Relaxed structures from a DFT study of the intrinsic stacking fault on (111) in a random zinc-blende Cd0.5Zn0.5Te alloy

They can include metastable forms and reference structures, such as a clean host or a free molecule. Learned potentials proposed many of the starting structures, and made any amorphous part.

The alloy (36 Cd, 72 Te and 36 Zn atoms), relaxed in r2SCAN:
144
Lattice="13.4349 -7.7567 0 0 15.5133 0 0 -2.5856 21.9601" pbc="T T T"
Cd 4.39 -2.548 0.435
Zn 2.263 1.316 0.398
Zn 11.16 1.372 0.442
Zn 4.527 5.124 0.437
Cd 0.051 5.182 0.415
Zn 13.388 5.226 0.418
Cd 2.179 9.054 0.361
Cd 11.267 -6.548 0.503
Cd 8.924 -2.536 0.51
Zn 6.725 1.364 0.458
Cd 6.67 8.95 0.538
Zn 8.971 5.126 0.574
Te 6.834 1.349 3.115
Te 11.107 1.329 3.107
Te 2.131 1.359 3.076
Te 4.636 5.263 3.089
Te 13.298 5.29 3.073
Te 0.029 5.032 3.237
Te 2.313 9.134 3.183
Te 11.17 -6.494 3.331
Te 8.925 -2.753 3.306
Te 4.415 -2.723 3.259
Te 8.958 5.226 3.251
Te 6.732 9.053 3.374
Cd 4.482 2.61 4.049
Zn 8.979 2.663 4.029
Zn 13.391 -5.239 4.113
Cd 6.67 -1.282 4.138
Cd 11.194 -1.315 4.131
Cd 13.397 2.66 4.089
Cd 2.3 6.469 4.084
Zn 6.755 6.502 4.117
Zn 11.167 6.475 4.112
Zn 8.978 -5.243 4.186
Cd 2.172 -1.262 4.164
Zn 4.491 10.288 4.171
Te 9.077 2.671 6.702
Te 13.368 -5.299 6.786
Te 9.061 -5.12 6.835
Te 11.325 6.408 6.781
Te 6.613 6.55 6.783
Te 4.33 10.275 6.831
Te 11.234 -1.441 6.945
Te 6.55 -1.205 6.948
Te 4.479 2.451 6.875
Te 13.406 2.688 6.919
Te 2.348 6.482 6.891
Te 2.188 -1.325 7.002
Cd 6.665 -3.91 7.726
Cd 8.962 0.036 7.742
Zn 11.198 3.929 7.703
Cd 9.009 7.719 7.743
Zn 13.424 -7.78 7.786
Zn 11.275 -3.968 7.766
Zn 4.353 -0.017 7.816
Cd 2.196 3.819 7.793
Cd 6.745 3.901 7.775
Cd 0.038 7.773 7.839
Zn 4.457 7.78 7.783
Zn 2.203 11.611 7.755
Te 11.39 -3.958 10.448
Te 11.063 3.953 10.367
Te 2.19 11.438 10.403
Te 6.715 -3.905 10.537
Te 8.953 0.043 10.548
Te 0.006 0.114 10.467
Te 4.3 0.087 10.464
Te 4.378 7.692 10.465
Te 2.243 3.891 10.612
Te 6.718 4.105 10.608
Te 9.12 7.732 10.573
Te 0.099 7.641 10.653
Zn 11.265 -6.439 11.43
Cd 4.373 -2.588 11.396
Cd 9.077 -2.64 11.393
Zn 2.172 1.366 11.405
Cd 6.628 1.391 11.403
Zn 4.415 5.201 11.416
Cd 13.417 5.173 11.362
Cd 6.717 8.945 11.446
Zn 2.245 8.979 11.438
Cd 11.266 1.359 11.47
Zn 0.056 5.113 11.498
Zn 9.004 5.233 11.458
Te 11.15 -6.386 14.113
Te 2.19 1.439 14.075
Te 4.331 5.109 14.083
Te 9.147 5.206 14.135
Te 2.159 9.106 14.124
Te 4.333 -2.683 14.217
Te 9.097 -2.667 14.22
Te 6.708 1.268 14.208
Te 0.005 5.198 14.183
Te 0.05 12.842 14.207
Te 11.365 1.399 14.292
Te 6.798 8.903 14.262
Cd 6.742 3.961 15.038
Zn 9.053 7.731 15.008
Cd 13.43 -7.751 15.107
Cd 6.72 -3.915 15.118
Zn 11.286 -3.882 15.065
Cd 4.372 -0.01 15.134
Cd 9.056 0.007 15.084
Zn 2.173 3.9 15.091
Zn 11.299 3.924 15.125
Cd 4.39 7.712 15.149
Zn 0.059 7.752 15.073
Zn 2.194 11.577 15.151
Te 11.336 -3.81 17.726
Te 8.984 7.775 17.665
Te 2.211 3.819 17.81
Te 11.367 3.981 17.788
Te 0.121 7.682 17.756
Te 2.266 11.586 17.843
Te 6.574 -3.786 17.94
Te 0.18 -0.076 17.934
Te 8.973 0.079 17.889
Te 6.571 3.985 17.862
Te 4.363 -0.064 17.955
Te 4.297 7.66 17.969
Cd 11.275 -6.464 18.691
Zn 0.06 5.174 18.686
Cd 6.665 9.013 18.695
Zn 2.174 9.063 18.731
Zn 4.381 -2.577 18.836
Cd 8.997 -2.589 18.774
Zn 2.271 1.311 18.801
Cd 6.651 1.339 18.835
Cd 11.317 1.331 18.792
Zn 4.35 5.12 18.756
Cd 8.98 5.168 18.76
Zn 0.125 12.904 18.751
Te 13.259 -2.519 21.36
Te 4.423 5.006 21.411
Te 2.066 9.131 21.383
Te 0.151 12.883 21.423
Te 11.176 -6.495 21.492
Te 4.505 -2.443 21.512
Te 2.372 1.255 21.469
Te 6.679 9 21.508
Te 8.942 -2.439 21.593
Te 11.183 1.339 21.631
Te 8.972 5.004 21.577
Te 6.766 1.316 21.658

The alloy (36 Cd, 72 Te and 36 Zn atoms), relaxed in r2SCAN:
144
Lattice="13.4349 -7.7567 0 0 15.5133 0 2.2392 1.2928 21.9618" pbc="T T T"
Zn 2.257 1.31 0.394
Zn 11.154 1.376 0.449
Zn 4.522 5.125 0.436
Cd 0.051 5.174 0.412
Zn 13.382 5.227 0.417
Cd 2.183 9.055 0.36
Cd 4.386 12.972 0.421
Cd 8.94 -2.527 0.502
Zn 6.724 1.362 0.46
Cd 6.674 8.948 0.535
Cd 11.262 8.972 0.508
Zn 8.97 5.13 0.58
Te 6.833 1.348 3.116
Te 11.107 1.329 3.114
Te 2.123 1.351 3.07
Te 4.636 5.262 3.087
Te 13.291 5.287 3.073
Te 13.458 -2.728 3.235
Te 2.312 9.124 3.185
Te 4.413 12.788 3.245
Te 8.934 -2.754 3.299
Te 8.957 5.224 3.254
Te 11.171 9.019 3.338
Te 6.732 9.052 3.372
Cd 4.472 2.607 4.034
Zn 8.981 2.662 4.036
Zn 13.394 -5.236 4.12
Cd 6.673 -1.29 4.117
Cd 11.195 -1.314 4.143
Cd 13.401 2.659 4.094
Cd 2.296 6.456 4.086
Zn 6.757 6.502 4.118
Zn 11.163 6.474 4.119
Zn 4.488 10.289 4.162
Zn 8.976 10.27 4.184
Cd 2.171 14.242 4.157
Te 9.087 2.674 6.708
Te 13.379 -5.283 6.795
Te 11.323 6.413 6.788
Te 6.626 6.552 6.782
Te 4.331 10.281 6.822
Te 9.061 10.402 6.833
Te 6.556 -1.207 6.926
Te 4.461 2.45 6.86
Te 13.418 2.696 6.926
Te 2.35 6.457 6.893
Te 11.24 -1.431 6.958
Te 2.193 14.181 6.993
Cd 8.955 0.038 7.742
Cd 6.733 3.888 7.742
Zn 11.211 3.933 7.718
Zn 4.458 7.779 7.744
Cd 6.663 11.609 7.726
Zn 11.274 -3.964 7.767
Zn 4.359 -0.021 7.784
Cd 13.493 0.023 7.836
Cd 9.013 7.736 7.762
Zn 13.434 7.74 7.761
Zn 2.214 11.611 7.78
Cd 2.205 3.81 7.865
Te 4.316 0.072 10.428
Te 11.079 3.958 10.381
Te 4.379 7.697 10.418
Te 13.465 7.876 10.435
Te 2.21 11.443 10.437
Te 11.383 -3.957 10.45
Te 6.707 11.616 10.536
Te 13.565 -0.106 10.649
Te 8.931 0.035 10.55
Te 6.694 4.076 10.572
Te 9.123 7.755 10.597
Te 2.264 3.87 10.693
Cd 9.067 -2.644 11.411
Zn 2.206 1.309 11.429
Cd 11.263 1.333 11.428
Cd 6.61 1.379 11.43
Zn 4.445 5.241 11.419
Zn 8.963 5.224 11.382
Cd 13.436 5.199 11.371
Cd 6.693 8.952 11.431
Zn 11.311 9.07 11.429
Cd 4.389 12.946 11.444
Zn 13.482 -2.635 11.486
Zn 2.282 8.975 11.465
Te 8.976 5.138 14.032
Te 2.277 1.199 14.111
Te 4.438 5.345 14.089
Te 11.382 9.09 14.115
Te 9.055 -2.721 14.238
Te 13.366 -2.521 14.156
Te 6.561 1.199 14.243
Te 11.322 1.238 14.246
Te 13.598 5.256 14.214
Te 6.567 8.961 14.244
Te 2.265 9.087 14.163
Te 4.369 12.988 14.274
Zn 11.275 -3.914 15.042
Zn 13.53 0.015 15.038
Cd 9.014 7.783 15.029
Cd 8.953 -0.036 15.129
Cd 2.242 3.863 15.069
Cd 6.656 3.899 15.09
Cd 11.283 3.921 15.075
Zn 13.537 7.786 15.064
Zn 2.256 11.616 15.112
Zn 4.4 -0.025 15.172
Zn 4.385 7.776 15.164
Cd 6.661 11.609 15.168
Te 11.211 -3.873 17.689
Te 13.57 0.072 17.71
Te 13.611 7.853 17.741
Te 2.334 11.555 17.786
Te 4.494 -0.033 17.857
Te 8.81 0.09 17.949
Te 2.419 3.793 17.906
Te 6.611 3.827 17.922
Te 11.197 3.971 17.874
Te 4.429 7.696 17.86
Te 8.818 7.843 17.855
Te 6.536 11.544 17.992
Cd 8.901 -2.621 18.72
Cd 13.518 -2.587 18.668
Zn 2.274 9.05 18.717
Zn 4.401 12.945 18.729
Zn 2.347 1.272 18.751
Zn 6.619 1.319 18.825
Cd 11.236 1.3 18.758
Zn 4.508 5.175 18.797
Cd 13.535 5.223 18.796
Zn 6.597 8.996 18.751
Cd 11.229 9.021 18.752
Cd 8.882 5.214 18.859
Te 2.377 1.25 21.421
Te 15.492 1.359 21.384
Te 6.667 8.883 21.409
Te 4.299 13.011 21.384
Te 13.42 -2.618 21.474
Te 6.743 1.444 21.503
Te 4.611 5.126 21.465
Te 8.924 12.884 21.527
Te 11.181 1.447 21.583
Te 13.415 5.22 21.633
Te 11.215 8.881 21.573
Te 9.003 5.194 21.672

The alloy (36 Cd, 72 Te and 36 Zn atoms), relaxed in r2SCAN:
144
Lattice="13.4349 -7.7567 0 0 15.5133 0 -2.2392 1.2928 21.9644" pbc="T T T"
Zn 2.262 1.316 0.397
Zn 11.159 1.373 0.442
Zn 4.528 5.125 0.437
Cd 0.068 5.182 0.408
Zn 13.391 5.227 0.414
Cd 2.185 9.071 0.368
Cd 4.383 12.981 0.437
Cd 8.931 -2.522 0.494
Zn 6.719 1.368 0.462
Cd 6.684 8.951 0.534
Cd 11.265 8.963 0.497
Zn 8.965 5.133 0.572
Te 6.832 1.347 3.116
Te 11.112 1.325 3.106
Te 2.13 1.355 3.076
Te 4.639 5.255 3.09
Te -0.133 13.047 3.069
Te 0.041 5.031 3.232
Te 8.956 5.224 3.245
Te 2.315 9.128 3.191
Te 8.924 -2.756 3.291
Te 11.175 9.015 3.326
Te 4.415 12.789 3.258
Te 6.733 9.05 3.372
Zn 8.983 2.66 4.021
Cd 6.672 -1.286 4.131
Cd 11.196 -1.326 4.116
Zn -0.043 2.522 4.114
Cd 4.479 2.604 4.056
Cd 2.309 6.462 4.099
Zn 6.754 6.5 4.117
Zn 11.165 6.469 4.104
Cd -0.034 10.42 4.089
Zn 4.49 10.288 4.175
Zn 8.982 10.267 4.172
Cd 2.176 14.248 4.169
Te 9.085 2.667 6.692
Te 9.063 -5.124 6.82
Te -0.069 2.469 6.79
Te 11.317 6.402 6.772
Te 6.612 6.542 6.781
Te 4.325 10.281 6.837
Te 11.231 -1.454 6.93
Te 6.548 -1.204 6.939
Te 4.472 2.45 6.884
Te 2.354 6.472 6.907
Te -0.019 10.465 6.919
Te 2.199 14.19 7.006
Cd 8.965 0.03 7.718
Zn 11.199 3.925 7.71
Cd 9.004 7.719 7.734
Cd 6.671 11.603 7.706
Zn -0.013 15.489 7.744
Zn 11.262 -3.975 7.784
Zn 4.361 -0.014 7.834
Cd 2.195 3.811 7.834
Cd 6.753 3.888 7.765
Cd 0.029 7.783 7.787
Zn 4.466 7.786 7.782
Zn 2.207 11.622 7.793
Te 0.003 0.102 10.412
Te 11.06 3.934 10.375
Te 2.192 11.453 10.449
Te 11.36 -3.97 10.473
Te 8.957 0.024 10.522
Te 4.32 0.077 10.486
Te 4.399 7.699 10.462
Te 6.736 11.599 10.513
Te 6.739 4.073 10.595
Te 0.073 7.654 10.595
Te 9.115 7.728 10.565
Te 2.248 3.867 10.658
Zn 11.281 -6.476 11.413
Zn 2.154 1.312 11.402
Cd 6.661 1.367 11.439
Zn 0.037 5.136 11.442
Zn 4.451 5.198 11.381
Zn 9.007 5.233 11.449
Zn 2.226 8.951 11.396
Cd -0.045 12.947 11.375
Cd 4.418 12.912 11.422
Cd 9.058 -2.63 11.454
Cd 11.246 1.336 11.492
Cd 6.735 8.959 11.476
Te 4.483 5.164 14.036
Te 2.095 1.186 14.071
Te -0.049 5.317 14.102
Te 9.131 5.251 14.128
Te 2.108 8.98 14.069
Te 11.257 8.97 14.099
Te 4.56 12.799 14.244
Te -0.1 12.982 14.222
Te 8.91 -2.512 14.285
Te 6.829 1.221 14.253
Te 11.21 1.346 14.323
Te 6.894 9.077 14.298
Cd 2.181 3.853 15.047
Cd 6.809 3.927 15.024
Zn 6.784 -3.891 15.09
Cd 11.215 -3.911 15.136
Cd 4.439 -0.025 15.116
Zn 9.028 0.023 15.124
Zn 11.215 3.902 15.13
Zn -0.038 7.782 15.123
Cd 4.474 7.792 15.067
Zn 9.096 7.759 15.064
Cd 2.173 11.585 15.144
Zn -0.041 15.49 15.111
Te 6.715 -3.851 17.734
Te 9.156 7.847 17.743
Te 9.078 0.088 17.778
Te 11.29 3.828 17.798
Te 6.726 3.99 17.836
Te -0.028 7.7 17.838
Te 0.036 15.487 17.812
Te 4.32 0.102 17.935
Te 2.133 3.814 17.888
Te 4.319 7.847 17.881
Te 11.377 -3.962 17.957
Te 2.048 11.534 17.969
Cd 9.034 -2.582 18.702
Zn 11.251 1.309 18.706
Cd 6.758 9.019 18.729
Cd 4.389 12.908 18.726
Zn -0.066 12.963 18.716
Zn 11.328 -6.498 18.753
Zn 2.138 1.323 18.824
Cd 6.731 1.333 18.763
Zn 0.05 5.181 18.788
Cd 4.4 5.2 18.84
Cd 9.049 5.229 18.816
Zn 2.109 9 18.78
Te -2.089 1.247 21.422
Te 11.028 1.367 21.379
Te 2.186 8.891 21.429
Te -0.17 13.021 21.375
Te 8.947 -2.613 21.505
Te 2.263 1.447 21.503
Te 0.145 5.129 21.459
Te 4.433 12.89 21.531
Te 6.696 1.456 21.586
Te 8.938 5.221 21.644
Te 6.738 8.88 21.558
Te 4.525 5.194 21.659

The alloy (36 Cd, 72 Te and 36 Zn atoms), relaxed in r2SCAN:
144
Lattice="13.4349 -7.7567 0 0 15.5133 0 2.2392 1.2928 21.9676" pbc="T T T"
Zn 2.259 1.322 0.414
Zn 4.536 5.142 0.397
Cd 0.066 5.166 0.449
Zn 13.365 5.216 0.413
Cd 2.194 9.047 0.368
Cd 4.39 12.984 0.438
Cd 8.951 -2.522 0.466
Zn 6.737 1.383 0.458
Zn 11.152 1.375 0.451
Cd 11.259 8.966 0.498
Zn 8.971 5.131 0.577
Cd 6.695 8.981 0.554
Te 11.104 1.33 3.113
Te 2.124 1.357 3.087
Te 6.84 1.361 3.111
Te 4.639 5.264 3.056
Te 13.286 5.279 3.067
Te 8.958 5.223 3.249
Te 2.319 9.123 3.193
Te 8.934 -2.752 3.268
Te 13.47 -2.731 3.263
Te 11.172 9.018 3.331
Te 4.417 12.792 3.26
Te 6.737 9.063 3.383
Cd 4.479 2.618 4.033
Zn 8.983 2.665 4.042
Zn 13.388 -5.243 4.135
Cd 6.683 -1.281 4.106
Cd 11.19 -1.318 4.131
Cd 13.402 2.653 4.092
Cd 2.315 6.456 4.098
Zn 6.751 6.503 4.098
Zn 11.163 6.472 4.112
Zn 4.489 10.292 4.178
Zn 8.987 10.281 4.181
Cd 2.164 14.24 4.155
Te 9.078 2.667 6.713
Te 13.365 -5.298 6.811
Te 11.318 6.399 6.779
Te 6.605 6.546 6.761
Te 4.327 10.28 6.838
Te 9.062 10.404 6.829
Te 11.23 -1.449 6.947
Te 6.555 -1.198 6.914
Te 4.462 2.454 6.858
Te 13.409 2.689 6.923
Te 2.351 6.46 6.905
Te 2.181 14.18 6.994
Cd 8.96 0.028 7.746
Zn 11.202 3.922 7.718
Cd 8.998 7.723 7.711
Cd 6.666 11.62 7.712
Zn 11.269 -3.97 7.793
Zn 4.353 -0.021 7.775
Cd 13.474 0.013 7.82
Cd 6.732 3.897 7.751
Zn 13.416 7.724 7.778
Zn 4.458 7.779 7.77
Zn 2.201 11.611 7.779
Cd 2.195 3.805 7.851
Te 4.314 0.072 10.417
Te 11.071 3.943 10.383
Te 4.391 7.691 10.449
Te 2.192 11.44 10.434
Te 11.378 -3.965 10.483
Te 9.1 7.729 10.539
Te 13.427 7.852 10.454
Te 6.726 11.638 10.52
Te 13.536 -0.119 10.631
Te 8.951 0.019 10.552
Te 6.699 4.092 10.582
Te 2.251 3.854 10.678
Zn 2.18 1.292 11.394
Cd 6.627 1.381 11.372
Zn 4.425 5.21 11.422
Zn 8.975 5.225 11.398
Cd 13.417 5.176 11.404
Zn 2.254 8.958 11.42
Cd 6.718 8.975 11.407
Zn 11.246 9.047 11.419
Cd 4.388 12.933 11.404
Cd 9.072 -2.645 11.467
Zn 13.492 -2.637 11.496
Cd 11.26 1.336 11.464
Te 2.213 1.135 14.049
Te 9.078 5.218 14.052
Te 4.367 5.267 14.084
Te 2.18 9.015 14.098
Te 11.124 8.975 14.094
Te 13.471 -2.511 14.166
Te 6.703 1.31 14.173
Te 6.801 9.159 14.212
Te 4.353 12.981 14.222
Te 9.108 -2.655 14.298
Te 11.336 1.244 14.283
Te 13.448 5.132 14.251
Cd 13.429 -5.206 15.049
Zn 11.236 6.45 14.98
Zn 11.28 -1.304 15.072
Cd 4.391 2.613 15.112
Cd 9.008 2.603 15.105
Zn 13.502 2.569 15.073
Zn 2.228 6.527 15.05
Cd 6.742 6.477 15.066
Zn 9.019 10.302 15.08
Zn 2.186 14.21 15.102
Cd 6.733 -1.323 15.161
Cd 4.429 10.336 15.188
Te 11.192 6.395 17.643
Te 11.218 -1.33 17.719
Te 13.6 2.533 17.739
Te 8.841 10.232 17.748
Te 2.412 6.567 17.754
Te 2.337 14.319 17.776
Te 13.581 -5.28 17.873
Te 8.812 2.523 17.917
Te 6.604 6.522 17.895
Te 6.563 -1.177 17.988
Te 4.468 2.655 17.958
Te 4.479 10.403 18.017
Cd 8.894 -2.617 18.69
Cd 13.561 -2.575 18.671
Cd 11.238 1.31 18.732
Zn 6.666 9.04 18.743
Cd 11.188 8.99 18.749
Zn 2.337 1.283 18.779
Zn 4.484 5.2 18.78
Cd 8.924 5.194 18.813
Cd 13.493 5.186 18.755
Zn 2.29 9.058 18.751
Zn 4.413 12.984 18.764
Zn 6.626 1.353 18.862
Te 2.389 1.246 21.448
Te 15.493 1.347 21.422
Te 6.703 8.918 21.408
Te 4.301 13.014 21.422
Te 8.919 -2.612 21.505
Te 13.445 -2.618 21.483
Te 6.754 1.463 21.541
Te 4.614 5.131 21.459
Te 11.181 1.46 21.564
Te 9.019 5.206 21.639
Te 13.4 5.211 21.604
Te 11.204 8.879 21.576

The alloy (36 Cd, 72 Te and 36 Zn atoms), relaxed in r2SCAN:
144
Lattice="13.4349 -7.7567 0 0 15.5133 0 -2.2392 1.2928 21.9598" pbc="T T T"
Zn 2.269 1.305 0.385
Zn 4.531 5.125 0.418
Cd 0.094 5.155 0.433
Cd 2.208 9.062 0.377
Zn -0.033 12.971 0.403
Cd 8.945 -2.539 0.458
Zn 6.719 1.378 0.474
Zn 11.167 1.364 0.466
Cd 6.669 8.962 0.525
Cd 11.275 8.95 0.528
Cd 4.361 12.976 0.46
Zn 8.961 5.132 0.575
Te 11.107 1.325 3.128
Te 2.127 1.355 3.066
Te 6.829 1.36 3.125
Te 4.637 5.263 3.069
Te -0.13 13.043 3.061
Te 2.325 9.133 3.199
Te 8.932 -2.759 3.266
Te 0.042 5.024 3.253
Te 8.951 5.218 3.251
Te 4.41 12.793 3.275
Te 11.174 9.013 3.35
Te 6.73 9.056 3.366
Cd 4.469 2.616 4.044
Zn 8.979 2.661 4.045
Cd 6.686 -1.285 4.112
Cd 11.191 -1.33 4.125
Zn -0.038 2.513 4.128
Cd 2.313 6.464 4.097
Zn 6.75 6.504 4.107
Zn 11.166 6.46 4.103
Cd -0.031 10.418 4.089
Zn 4.497 10.292 4.19
Zn 8.975 10.275 4.176
Cd 2.167 14.253 4.171
Te 9.078 2.667 6.718
Te 9.054 -5.11 6.826
Te -0.062 2.458 6.803
Te 11.322 6.393 6.771
Te 6.605 6.551 6.77
Te 11.23 -1.45 6.94
Te 6.558 -1.197 6.922
Te 4.467 2.458 6.869
Te 2.363 6.465 6.905
Te 4.337 10.287 6.851
Te -0.018 10.451 6.919
Te 2.191 14.186 7.005
Zn 11.206 3.919 7.715
Cd 9.005 7.722 7.705
Cd 6.672 11.627 7.742
Zn 11.268 -3.976 7.773
Zn 4.362 -0.013 7.793
Cd 8.964 0.028 7.752
Cd 6.736 3.903 7.764
Cd 0.042 7.771 7.798
Zn 4.462 7.789 7.787
Zn 2.205 11.616 7.785
Zn -0.018 15.479 7.768
Cd 2.197 3.809 7.85
Te -0.012 0.084 10.442
Te 4.316 0.089 10.437
Te 11.068 3.937 10.378
Te 2.183 11.449 10.44
Te 11.372 -3.974 10.459
Te 4.387 7.715 10.469
Te 9.098 7.737 10.534
Te 6.721 -3.851 10.554
Te 8.945 0.024 10.56
Te 6.696 4.111 10.597
Te 0.097 7.633 10.608
Te 2.245 3.86 10.676
Zn 11.254 -6.471 11.403
Zn 2.159 1.297 11.387
Cd 6.633 1.402 11.395
Zn 4.413 5.229 11.426
Zn 8.99 5.236 11.396
Zn 2.227 8.967 11.425
Cd 6.728 8.993 11.424
Cd -0.033 12.928 11.418
Cd 4.366 12.95 11.427
Cd 9.094 -2.638 11.476
Cd 11.267 1.327 11.457
Zn 0.037 5.116 11.467
Te 2.165 1.138 14.042
Te 9.118 5.238 14.049
Te 0.007 5.238 14.134
Te 4.339 5.298 14.085
Te 2.126 9.026 14.102
Te 11.159 8.975 14.076
Te 6.717 1.342 14.198
Te 6.846 9.188 14.232
Te 4.316 13.01 14.246
Te 9.17 -2.645 14.309
Te 11.355 1.231 14.277
Te -0.016 12.88 14.269
Cd 4.351 2.623 15.043
Zn 2.158 6.529 15.022
Cd 6.756 6.478 14.993
Zn 11.25 6.485 15.043
Zn 9.095 -5.201 15.089
Cd 6.761 -1.335 15.067
Cd -0.016 2.579 15.103
Cd 9.053 2.623 15.088
Cd 4.418 10.326 15.097
Zn 2.123 14.229 15.128
Zn 11.321 -1.284 15.151
Zn 0.028 10.337 15.157
Te 2.121 6.532 17.718
Te 11.297 6.551 17.729
Te 2.072 -1.168 17.806
Te 11.382 -1.208 17.829
Te 6.723 6.351 17.804
Te 9.127 10.216 17.757
Te 6.724 -1.348 17.878
Te 4.306 2.515 17.871
Te 9.105 2.531 17.9
Te 0.007 2.643 17.941
Te 4.343 10.224 17.908
Te 0.017 10.395 17.852
Zn 11.299 -6.484 18.736
Cd 9.096 -2.632 18.693
Zn 0.057 5.198 18.745
Zn 2.139 9.004 18.72
Cd 4.339 12.923 18.714
Zn -0.04 12.97 18.665
Zn 2.146 1.322 18.824
Cd 6.707 1.317 18.784
Zn 11.29 1.31 18.751
Cd 4.37 5.181 18.797
Cd 9.067 5.192 18.835
Cd 6.756 8.995 18.754
Te -0.163 13.001 21.341
Te -2.09 1.24 21.412
Te 11.042 1.346 21.426
Te 0.16 5.114 21.427
Te 2.193 8.884 21.385
Te 8.979 -2.639 21.502
Te 2.28 1.435 21.508
Te 4.41 12.904 21.524
Te 6.694 1.462 21.605
Te 4.525 5.197 21.627
Te 6.737 8.886 21.585
Te 8.939 5.212 21.661

The alloy (36 Cd, 72 Te and 36 Zn atoms), relaxed in r2SCAN:
144
Lattice="13.4349 -7.7567 0 0 15.5133 0 0 -2.5856 21.9624" pbc="T T T"
Cd 4.375 -2.531 0.427
Zn 2.248 1.301 0.41
Zn 4.525 5.138 0.411
Cd 0.066 5.168 0.41
Zn 13.381 5.225 0.386
Cd 2.188 9.055 0.408
Cd 11.281 -6.556 0.526
Cd 8.947 -2.523 0.484
Zn 6.724 1.376 0.461
Zn 11.158 1.372 0.464
Cd 6.671 8.985 0.541
Zn 8.967 5.132 0.571
Te 13.293 5.292 3.048
Te 2.121 1.348 3.082
Te 11.1 1.325 3.124
Te 6.834 1.352 3.114
Te 4.634 5.268 3.066
Te 0.035 5.025 3.237
Te 8.954 5.221 3.248
Te 2.315 9.127 3.221
Te 11.176 -6.498 3.348
Te 8.933 -2.754 3.283
Te 4.412 -2.724 3.252
Te 6.731 9.06 3.377
Cd 4.475 2.616 4.028
Zn 8.975 2.664 4.042
Zn 13.394 -5.237 4.131
Cd 6.675 -1.288 4.113
Cd 11.197 -1.326 4.134
Cd 13.392 2.67 4.085
Cd 2.305 6.451 4.102
Zn 6.751 6.503 4.105
Zn 11.164 6.464 4.109
Zn 8.98 -5.238 4.18
Cd 2.165 -1.277 4.164
Zn 4.494 10.295 4.186
Te 9.074 2.675 6.714
Te 13.373 -5.293 6.806
Te 9.061 -5.108 6.83
Te 11.318 6.399 6.778
Te 6.61 6.551 6.77
Te 4.333 10.287 6.845
Te 11.234 -1.449 6.949
Te 6.555 -1.2 6.921
Te 4.468 2.46 6.856
Te 13.408 2.698 6.917
Te 2.359 6.46 6.909
Te 2.185 -1.332 6.999
Cd 6.671 -3.893 7.731
Cd 8.961 0.033 7.737
Zn 11.2 3.924 7.722
Cd 9.003 7.728 7.721
Zn 13.417 -7.786 7.768
Zn 11.272 -3.974 7.788
Zn 4.356 -0.011 7.777
Cd 6.732 3.903 7.768
Cd 0.044 7.776 7.804
Zn 4.462 7.787 7.777
Zn 2.2 11.61 7.779
Cd 2.202 3.804 7.854
Te 13.425 -7.665 10.444
Te 4.313 0.084 10.419
Te 11.069 3.939 10.386
Te 2.185 11.43 10.433
Te 11.381 -3.978 10.477
Te 6.726 -3.876 10.54
Te 8.949 0.031 10.543
Te 4.392 7.701 10.458
Te 6.699 4.1 10.602
Te 0.107 7.632 10.614
Te 9.1 7.74 10.551
Te 2.254 3.847 10.68
Zn 11.258 -6.474 11.435
Cd 4.375 -2.573 11.381
Cd 9.086 -2.632 11.442
Zn 2.168 1.284 11.402
Cd 6.628 1.385 11.388
Zn 4.416 5.221 11.425
Zn 8.985 5.237 11.405
Cd 13.416 5.176 11.396
Zn 2.246 8.951 11.436
Cd 6.718 8.976 11.445
Cd 11.271 1.325 11.456
Zn 0.056 5.115 11.471
Te 11.157 -6.545 14.114
Te 2.183 1.123 14.06
Te 0.034 5.245 14.138
Te 9.104 5.242 14.06
Te 4.341 5.293 14.086
Te 2.163 9.008 14.116
Te 4.333 -2.511 14.196
Te 6.704 1.312 14.189
Te 0.022 12.892 14.243
Te 9.143 -2.633 14.271
Te 11.364 1.23 14.274
Te 6.811 9.166 14.252
Zn 9.059 -5.182 15.045
Cd 9.04 2.607 15.041
Zn 11.27 6.445 15.035
Cd 6.742 -1.353 15.105
Zn 2.178 -1.309 15.143
Zn 11.311 -1.307 15.095
Cd 0.004 2.584 15.095
Cd 4.364 2.625 15.053
Zn 2.184 6.521 15.086
Cd 6.74 6.46 15.054
Zn 0.061 10.346 15.093
Cd 4.412 10.365 15.153
Te 8.983 -5.223 17.697
Te 11.339 6.36 17.714
Te 11.352 -1.358 17.756
Te 2.24 -1.222 17.836
Te 8.964 2.518 17.845
Te 2.235 6.53 17.806
Te 0.124 10.427 17.765
Te 6.573 -1.381 17.923
Te 0.17 2.676 17.926
Te 4.342 2.657 17.886
Te 6.581 6.34 17.873
Te 4.319 10.451 17.976
Cd 11.29 -6.502 18.684
Cd 8.997 -2.595 18.748
Zn 0.078 5.221 18.739
Zn 4.359 5.169 18.742
Cd 6.655 9.036 18.692
Zn 2.187 9.065 18.723
Zn 0.101 12.938 18.691
Zn 4.365 -2.53 18.833
Zn 2.268 1.288 18.791
Cd 6.636 1.293 18.822
Cd 11.304 1.283 18.789
Cd 8.991 5.159 18.788
Te 13.267 -2.512 21.413
Te 4.428 5.037 21.406
Te 2.065 9.114 21.385
Te 0.144 12.887 21.382
Te 11.192 -6.514 21.492
Te 4.502 -2.42 21.516
Te 2.382 1.227 21.463
Te 6.677 9.035 21.508
Te 8.942 -2.421 21.574
Te 6.764 1.323 21.65
Te 11.171 1.329 21.629
Te 8.973 5.019 21.608
